Relaxed structures from a DFT study of Ru substituting for Mo at the (112)[1-10] symmetric tilt grain boundary in C11b MoSi2

They can include metastable forms and reference structures, such as a clean host or a free molecule. Learned potentials proposed many of the starting structures, and made any amorphous part.

A periodic cell (Mo26RuSi54), relaxed in r2SCAN:
81
Lattice="9.6053 0 0 0 9.6053 0 4.8027 4.8027 11.7272" pbc="T T T"
Ru -0.001 0.002 0.001
Mo 3.182 0.002 0
Mo 6.423 0.003 0.001
Mo 3.196 3.199 0
Mo 6.408 3.199 0
Mo 9.605 3.185 0.001
Mo 0 6.425 0
Mo 3.196 6.411 0.001
Mo 6.408 6.411 0
Si 1.611 1.614 1.294
Si 4.802 1.604 1.29
Si 7.993 1.614 1.294
Si 1.602 4.805 1.29
Si 4.802 4.805 1.283
Si 8.003 4.805 1.29
Si 1.611 7.996 1.294
Si 4.802 8.005 1.29
Si 7.993 7.996 1.294
Si 3.203 3.205 2.625
Si 6.402 3.205 2.625
Si 9.605 3.202 2.62
Si 3.203 6.405 2.624
Si 6.402 6.405 2.625
Si 9.605 6.408 2.62
Si 3.199 9.608 2.62
Si 6.405 9.608 2.62
Si 9.605 9.608 2.634
Mo 4.802 1.602 3.909
Mo 8.011 1.597 3.9
Mo 11.199 1.597 3.899
Mo 4.802 4.805 3.908
Mo 8.005 4.805 3.909
Mo 11.205 4.805 3.909
Mo 4.802 8.008 3.909
Mo 8.01 8.013 3.899
Mo 11.199 8.013 3.899
Si 3.2 3.203 5.196
Si 6.404 3.203 5.196
Si 9.605 3.205 5.199
Si 3.2 6.407 5.196
Si 6.404 6.407 5.196
Si 9.605 6.406 5.199
Si 3.201 9.608 5.199
Si 6.402 9.608 5.199
Si 9.605 9.608 5.205
Si 4.802 4.805 6.523
Si 8.004 4.805 6.529
Si 11.205 4.805 6.529
Si 4.802 8.007 6.529
Si 8.003 8.006 6.532
Si 11.207 8.006 6.532
Si 4.802 11.208 6.529
Si 8.003 11.21 6.532
Si 11.206 11.21 6.532
Mo 3.208 3.211 7.829
Mo 6.396 3.211 7.829
Mo 9.605 3.205 7.819
Mo 3.207 6.4 7.829
Mo 6.396 6.4 7.829
Mo 9.605 6.405 7.819
Mo 3.202 9.607 7.819
Mo 6.402 9.608 7.819
Mo 9.605 9.607 7.821
Si 4.802 4.805 9.095
Si 8.002 4.805 9.108
Si 11.208 4.805 9.108
Si 4.802 8.005 9.108
Si 8.005 8.008 9.104
Si 11.204 8.008 9.104
Si 4.802 11.211 9.108
Si 8.005 11.207 9.103
Si 11.204 11.207 9.104
Si 6.414 6.417 10.434
Si 9.605 6.407 10.438
Si 12.796 6.417 10.434
Si 6.404 9.608 10.438
Si 9.605 9.608 10.445
Si 12.805 9.608 10.438
Si 6.414 12.799 10.434
Si 9.605 12.808 10.438
Si 12.796 12.799 10.434

A periodic cell (Mo55RuSi112), relaxed in r2SCAN with the first 20 atoms held:
168
Lattice="9.056 0 0 4.528 9.0347 0 0 0 28.2001" pbc="T T T"
Mo 1.132 0.516 0
Mo 5.66 0.516 0
Mo 5.66 5.033 0
Mo 10.188 5.033 0
Si 3.396 4.014 1.13
Si 7.924 4.014 1.13
Si 7.924 8.532 1.13
Si 12.452 8.532 1.13
Si 5.66 2.734 1.343
Si 10.188 2.734 1.343
Si 5.66 7.251 1.343
Si 10.188 7.251 1.343
Si 5.66 2.734 26.857
Si 10.188 2.734 26.857
Si 5.66 7.251 26.857
Si 10.188 7.251 26.857
Si 3.396 4.014 27.07
Si 7.924 4.014 27.07
Si 7.924 8.532 27.07
Si 12.452 8.532 27.07
Mo 3.396 1.692 2.206
Mo 7.924 1.692 2.206
Mo 3.396 6.209 2.206
Mo 7.924 6.209 2.206
Si 1.132 0.558 2.743
Si 5.66 0.558 2.744
Si 5.66 5.076 2.743
Si 10.188 5.076 2.743
Si 3.396 3.957 3.557
Si 7.923 3.957 3.557
Si 7.924 8.473 3.557
Si 12.452 8.473 3.557
Mo 5.66 2.822 4.097
Mo 10.188 2.821 4.097
Mo 5.66 7.339 4.096
Mo 10.188 7.339 4.096
Si 3.397 1.702 4.742
Si 7.923 1.702 4.742
Si 3.396 6.22 4.743
Si 7.924 6.22 4.743
Si 1.132 0.549 5.409
Si 5.66 0.552 5.411
Si 5.66 5.069 5.41
Si 10.188 5.069 5.409
Mo 3.396 3.957 6.094
Mo 7.924 3.957 6.095
Mo 7.926 8.474 6.095
Mo 12.45 8.474 6.095
Si 5.66 2.837 6.702
Si 10.188 2.836 6.693
Si 5.66 7.352 6.7
Si 10.188 7.355 6.701
Si 3.397 1.687 7.394
Si 7.923 1.687 7.395
Si 3.397 6.203 7.394
Si 7.922 6.203 7.394
Mo 1.132 0.57 8.018
Mo 5.66 0.571 8.025
Mo 5.66 5.085 8.019
Mo 10.188 5.082 8.028
Si 3.396 3.972 8.69
Si 7.923 3.972 8.691
Si 7.924 8.488 8.688
Si 12.451 8.488 8.688
Si 10.188 2.808 9.318
Si 5.66 2.821 9.358
Si 5.66 7.33 9.355
Si 10.188 7.346 9.353
Mo 3.375 1.713 10.027
Mo 7.945 1.713 10.028
Mo 3.39 6.213 10.017
Mo 7.929 6.213 10.017
Si 1.132 0.542 10.53
Si 5.66 5.089 10.549
Si 10.188 5.101 10.531
Si 5.66 0.568 10.55
Si 3.397 3.966 11.358
Si 7.923 3.966 11.358
Si 7.923 8.483 11.361
Si 12.452 8.483 11.361
Ru 10.189 2.812 11.829
Mo 5.659 2.833 11.899
Mo 10.188 7.331 11.889
Mo 5.659 7.368 11.901
Si 3.42 1.786 12.755
Si 7.901 1.787 12.755
Si 3.389 6.301 12.764
Si 7.929 6.301 12.764
Si 1.132 0.539 12.966
Si 5.66 0.496 12.979
Si 5.659 5.039 12.976
Si 10.187 4.971 12.952
Mo 3.411 4.021 14.085
Mo 7.904 4.022 14.087
Mo 7.913 8.542 14.083
Mo 12.461 8.542 14.083
Si 1.131 0.522 15.228
Si 5.659 0.524 15.235
Si 5.659 5.028 15.237
Si 10.185 5.037 15.221
Si 3.397 6.314 15.442
Si 7.921 6.314 15.442
Si 3.396 1.798 15.452
Si 7.923 1.798 15.452
Mo 5.659 2.831 16.309
Mo 10.187 2.838 16.299
Mo 5.659 7.357 16.294
Mo 10.187 7.357 16.291
Si 7.924 8.487 16.847
Si 12.45 8.487 16.848
Si 3.396 3.968 16.85
Si 7.922 3.968 16.851
Si 1.131 0.571 17.655
Si 5.659 0.57 17.659
Si 5.659 5.088 17.658
Si 10.187 5.087 17.654
Mo 3.395 1.707 18.187
Mo 7.923 1.707 18.187
Mo 3.395 6.224 18.182
Mo 7.923 6.224 18.182
Si 5.659 2.824 18.848
Si 10.187 2.824 18.844
Si 5.659 7.343 18.842
Si 10.187 7.341 18.84
Si 3.395 3.975 19.513
Si 7.923 3.975 19.513
Si 7.923 8.492 19.512
Si 12.452 8.492 19.512
Mo 1.131 0.571 20.185
Mo 5.66 0.571 20.186
Mo 5.659 5.089 20.185
Mo 10.188 5.089 20.184
Si 3.395 1.69 20.804
Si 7.924 1.69 20.804
Si 3.395 6.208 20.803
Si 7.924 6.208 20.803
Si 5.66 2.839 21.498
Si 10.188 2.839 21.497
Si 5.66 7.356 21.497
Si 10.188 7.356 21.497
Mo 3.396 3.959 22.11
Mo 7.924 3.959 22.11
Mo 7.924 8.476 22.109
Mo 12.451 8.476 22.109
Si 1.132 0.555 22.788
Si 5.66 0.555 22.788
Si 5.66 5.072 22.788
Si 10.188 5.072 22.788
Si 3.396 1.705 23.457
Si 7.924 1.705 23.457
Si 3.396 6.222 23.456
Si 7.924 6.222 23.456
Mo 5.66 2.824 24.108
Mo 10.188 2.824 24.108
Mo 5.66 7.341 24.108
Mo 10.188 7.341 24.108
Si 3.396 3.958 24.643
Si 7.924 3.958 24.643
Si 7.924 8.476 24.643
Si 12.452 8.476 24.643
Si 1.132 0.56 25.453
Si 5.66 0.56 25.453
Si 5.66 5.078 25.453
Si 10.188 5.078 25.453
Mo 3.396 1.693 25.998
Mo 7.924 1.693 25.998
Mo 3.396 6.211 25.998
Mo 7.924 6.211 25.998

A periodic cell (Mo55RuSi112), relaxed in r2SCAN with the first 20 atoms held:
168
Lattice="9.056 0 0 4.528 9.0347 0 0 0 28.2001" pbc="T T T"
Mo 1.132 0.516 0
Mo 5.66 0.516 0
Mo 5.66 5.033 0
Mo 10.188 5.033 0
Si 3.396 4.014 1.13
Si 7.924 4.014 1.13
Si 7.924 8.532 1.13
Si 12.452 8.532 1.13
Si 5.66 2.734 1.343
Si 10.188 2.734 1.343
Si 5.66 7.251 1.343
Si 10.188 7.251 1.343
Si 5.66 2.734 26.857
Si 10.188 2.734 26.857
Si 5.66 7.251 26.857
Si 10.188 7.251 26.857
Si 3.396 4.014 27.07
Si 7.924 4.014 27.07
Si 7.924 8.532 27.07
Si 12.452 8.532 27.07
Mo 3.395 1.692 2.205
Mo 7.923 1.692 2.205
Mo 3.395 6.209 2.205
Mo 7.923 6.209 2.205
Si 1.131 0.558 2.747
Si 5.659 0.558 2.747
Si 5.659 5.075 2.747
Si 10.187 5.075 2.747
Si 3.395 3.955 3.558
Si 7.923 3.955 3.558
Si 7.923 8.473 3.558
Si 12.451 8.473 3.558
Mo 5.659 2.82 4.096
Mo 10.187 2.82 4.096
Mo 5.659 7.338 4.095
Mo 10.187 7.338 4.095
Si 3.394 1.701 4.745
Si 7.922 1.701 4.745
Si 3.394 6.218 4.745
Si 7.922 6.218 4.745
Si 1.13 0.55 5.413
Si 5.658 0.55 5.413
Si 5.658 5.068 5.414
Si 10.186 5.068 5.414
Mo 3.394 3.954 6.095
Mo 7.922 3.954 6.094
Mo 7.922 8.471 6.094
Mo 12.45 8.471 6.096
Si 5.658 2.833 6.704
Si 10.185 2.833 6.704
Si 5.658 7.35 6.706
Si 10.186 7.35 6.706
Si 3.393 1.683 7.399
Si 7.921 1.685 7.399
Si 3.394 6.199 7.399
Si 7.922 6.202 7.399
Mo 1.128 0.564 8.021
Mo 5.659 0.564 8.02
Mo 5.656 5.083 8.019
Mo 10.187 5.083 8.02
Si 3.393 3.966 8.69
Si 7.921 3.969 8.689
Si 7.921 8.485 8.692
Si 12.449 8.484 8.692
Si 5.657 2.817 9.358
Si 10.186 2.817 9.359
Si 5.657 7.333 9.361
Si 10.185 7.333 9.361
Mo 3.393 1.701 10.018
Mo 7.921 1.7 10.02
Mo 3.393 6.209 10.04
Mo 7.921 6.218 10.016
Si 1.126 0.562 10.547
Si 5.66 0.562 10.547
Si 5.658 5.075 10.548
Si 10.184 5.076 10.549
Si 3.392 3.948 11.353
Si 7.921 3.961 11.355
Si 7.92 8.477 11.358
Si 12.449 8.481 11.36
Mo 5.663 2.827 11.906
Mo 10.179 2.827 11.908
Mo 5.653 7.339 11.907
Mo 10.188 7.34 11.907
Si 3.393 1.801 12.754
Si 7.921 1.777 12.761
Si 3.392 6.296 12.759
Si 7.921 6.315 12.76
Si 1.133 0.51 12.973
Si 5.653 0.51 12.973
Si 5.671 5.03 12.972
Si 10.169 5.032 12.973
Ru 3.385 4.033 14.1
Mo 7.919 3.993 14.1
Mo 7.921 8.547 14.1
Mo 12.448 8.509 14.1
Si 1.133 0.51 15.227
Si 5.652 0.51 15.227
Si 5.671 5.031 15.228
Si 10.167 5.032 15.228
Si 3.393 1.801 15.445
Si 7.921 1.776 15.439
Si 3.392 6.296 15.441
Si 7.92 6.315 15.44
Mo 5.662 2.827 16.294
Mo 10.179 2.827 16.292
Mo 5.653 7.339 16.293
Mo 10.187 7.34 16.293
Si 3.392 3.948 16.847
Si 7.921 3.961 16.845
Si 7.92 8.477 16.842
Si 12.448 8.481 16.84
Si 1.125 0.562 17.653
Si 5.66 0.562 17.653
Si 5.657 5.075 17.652
Si 10.184 5.076 17.651
Mo 3.393 1.701 18.182
Mo 7.921 1.7 18.18
Mo 3.393 6.209 18.16
Mo 7.921 6.218 18.184
Si 5.656 2.817 18.842
Si 10.186 2.817 18.841
Si 5.657 7.333 18.838
Si 10.185 7.333 18.839
Si 3.393 3.966 19.51
Si 7.921 3.969 19.511
Si 7.921 8.485 19.508
Si 12.449 8.485 19.508
Mo 1.128 0.564 20.18
Mo 5.659 0.564 20.18
Mo 5.656 5.083 20.181
Mo 10.187 5.083 20.18
Si 3.393 1.683 20.801
Si 7.921 1.685 20.801
Si 3.393 6.199 20.801
Si 7.921 6.202 20.801
Si 5.658 2.833 21.496
Si 10.185 2.833 21.496
Si 5.658 7.35 21.494
Si 10.186 7.35 21.494
Mo 3.394 3.954 22.105
Mo 7.922 3.954 22.106
Mo 7.922 8.471 22.106
Mo 12.45 8.471 22.104
Si 1.13 0.55 22.787
Si 5.658 0.55 22.787
Si 5.658 5.068 22.786
Si 10.186 5.068 22.786
Si 3.394 1.701 23.455
Si 7.922 1.701 23.455
Si 3.394 6.218 23.455
Si 7.922 6.218 23.455
Mo 5.659 2.82 24.105
Mo 10.186 2.82 24.104
Mo 5.659 7.338 24.105
Mo 10.187 7.338 24.105
Si 3.395 3.955 24.642
Si 7.923 3.955 24.642
Si 7.923 8.473 24.642
Si 12.451 8.473 24.642
Si 1.131 0.558 25.453
Si 5.659 0.558 25.453
Si 5.659 5.076 25.453
Si 10.187 5.076 25.453
Mo 3.395 1.692 25.995
Mo 7.923 1.692 25.995
Mo 3.395 6.209 25.995
Mo 7.923 6.209 25.995

A slab (Mo55RuSi112), relaxed in r2SCAN with the first 20 atoms held:
168
Lattice="9.056 0 0 4.528 9.0347 0 0 0 40.27" pbc="T T F"
Si 5.659 2.78 17.809
Si 10.187 2.78 17.809
Si 5.659 7.297 17.809
Si 10.187 7.297 17.809
Si 3.395 4.061 18.023
Si 7.923 4.061 18.023
Si 7.923 8.578 18.023
Si 12.451 8.578 18.023
Mo 1.131 0.563 19.155
Mo 5.659 0.563 19.155
Mo 5.659 5.081 19.155
Mo 10.187 5.081 19.155
Si 3.395 4.065 20.284
Si 7.923 4.065 20.284
Si 7.923 8.582 20.284
Si 12.451 8.582 20.284
Si 5.659 2.782 20.499
Si 10.187 2.782 20.499
Si 5.659 7.3 20.499
Si 10.187 7.3 20.499
Si 3.28 2.135 6.523
Si 8.038 2.136 6.522
Si 3.394 6.673 6.485
Si 7.925 6.674 6.485
Mo 5.659 2.826 7.269
Mo 5.659 7.331 7.288
Mo 10.187 7.359 7.293
Ru 10.187 2.815 7.476
Si 3.381 3.996 7.934
Si 7.938 3.996 7.934
Si 7.924 8.53 7.915
Si 12.451 8.53 7.916
Si 1.131 0.602 8.424
Si 5.659 0.616 8.439
Si 5.659 5.122 8.424
Si 10.187 5.139 8.414
Mo 3.4 1.735 9.199
Mo 7.919 1.735 9.2
Mo 3.393 6.247 9.183
Mo 7.926 6.247 9.183
Si 5.659 2.851 9.793
Si 5.66 7.365 9.801
Si 10.187 7.373 9.802
Si 10.187 2.843 9.857
Si 3.398 3.997 10.471
Si 7.921 3.997 10.471
Si 7.923 8.516 10.464
Si 12.451 8.516 10.464
Mo 1.131 0.598 11.135
Mo 5.659 0.601 11.136
Mo 5.659 5.122 11.128
Mo 10.187 5.119 11.123
Si 3.396 1.724 11.763
Si 7.923 1.725 11.763
Si 3.396 6.246 11.758
Si 7.923 6.246 11.758
Si 5.659 2.871 12.446
Si 5.659 7.387 12.447
Si 10.187 7.392 12.444
Si 10.187 2.868 12.462
Mo 3.394 3.998 13.073
Mo 7.924 3.998 13.073
Mo 7.923 8.513 13.075
Mo 12.451 8.513 13.075
Si 1.131 0.595 13.73
Si 5.659 0.599 13.728
Si 5.659 5.116 13.729
Si 10.187 5.118 13.728
Si 3.396 1.743 14.413
Si 7.922 1.743 14.412
Si 3.395 6.261 14.41
Si 7.923 6.261 14.41
Mo 5.659 2.867 15.063
Mo 10.187 2.867 15.064
Mo 5.659 7.384 15.065
Mo 10.187 7.384 15.063
Si 3.395 4.002 15.598
Si 7.923 4.002 15.598
Si 7.923 8.519 15.598
Si 12.451 8.519 15.598
Si 1.131 0.605 16.402
Si 5.659 0.605 16.402
Si 5.659 5.122 16.402
Si 10.187 5.122 16.402
Mo 3.395 1.739 16.955
Mo 7.923 1.739 16.955
Mo 3.395 6.257 16.954
Mo 7.923 6.257 16.954
Mo 3.395 1.741 21.355
Mo 7.923 1.741 21.355
Mo 3.395 6.259 21.355
Mo 7.923 6.259 21.355
Si 1.131 0.607 21.903
Si 5.659 0.607 21.903
Si 5.659 5.125 21.903
Si 10.187 5.125 21.903
Si 3.395 4.005 22.71
Si 7.923 4.005 22.71
Si 7.923 8.522 22.71
Si 12.451 8.522 22.71
Mo 5.659 2.87 23.245
Mo 10.187 2.87 23.245
Mo 5.659 7.387 23.245
Mo 10.187 7.387 23.245
Si 3.395 1.749 23.897
Si 7.923 1.749 23.897
Si 3.395 6.267 23.897
Si 7.923 6.267 23.897
Si 1.131 0.602 24.573
Si 5.659 0.602 24.573
Si 5.659 5.119 24.573
Si 10.187 5.119 24.573
Mo 3.395 4.003 25.239
Mo 7.923 4.003 25.239
Mo 7.923 8.52 25.239
Mo 12.451 8.52 25.239
Si 5.659 2.88 25.86
Si 10.187 2.88 25.86
Si 5.659 7.397 25.86
Si 10.187 7.397 25.86
Si 3.395 1.733 26.546
Si 7.923 1.733 26.546
Si 3.395 6.25 26.546
Si 7.923 6.25 26.546
Mo 1.131 0.613 27.176
Mo 5.659 0.613 27.176
Mo 5.659 5.13 27.176
Mo 10.187 5.13 27.176
Si 3.395 4.006 27.838
Si 7.923 4.006 27.838
Si 7.923 8.523 27.838
Si 12.451 8.523 27.838
Si 5.659 2.858 28.502
Si 10.187 2.858 28.502
Si 5.659 7.376 28.502
Si 10.187 7.376 28.502
Mo 3.395 1.737 29.139
Mo 7.923 1.737 29.139
Mo 3.395 6.254 29.139
Mo 7.923 6.254 29.139
Si 1.131 0.611 29.79
Si 5.659 0.611 29.79
Si 5.659 5.128 29.79
Si 10.187 5.128 29.79
Si 3.395 3.983 30.468
Si 7.923 3.983 30.468
Si 7.923 8.5 30.468
Si 12.451 8.5 30.468
Mo 5.659 2.868 31.075
Mo 10.187 2.868 31.075
Mo 5.659 7.385 31.075
Mo 10.187 7.385 31.075
Si 3.395 1.735 31.846
Si 7.923 1.735 31.846
Si 3.395 6.252 31.846
Si 7.923 6.252 31.846
Si 1.131 0.612 32.333
Si 5.66 0.612 32.333
Si 5.66 5.129 32.333
Si 10.188 5.129 32.333
Mo 3.395 3.947 32.977
Mo 7.923 3.947 32.977
Mo 7.923 8.464 32.977
Mo 12.451 8.464 32.977
Si 5.659 3.278 33.77
Si 10.187 3.278 33.77
Si 5.659 7.795 33.77
Si 10.187 7.795 33.77
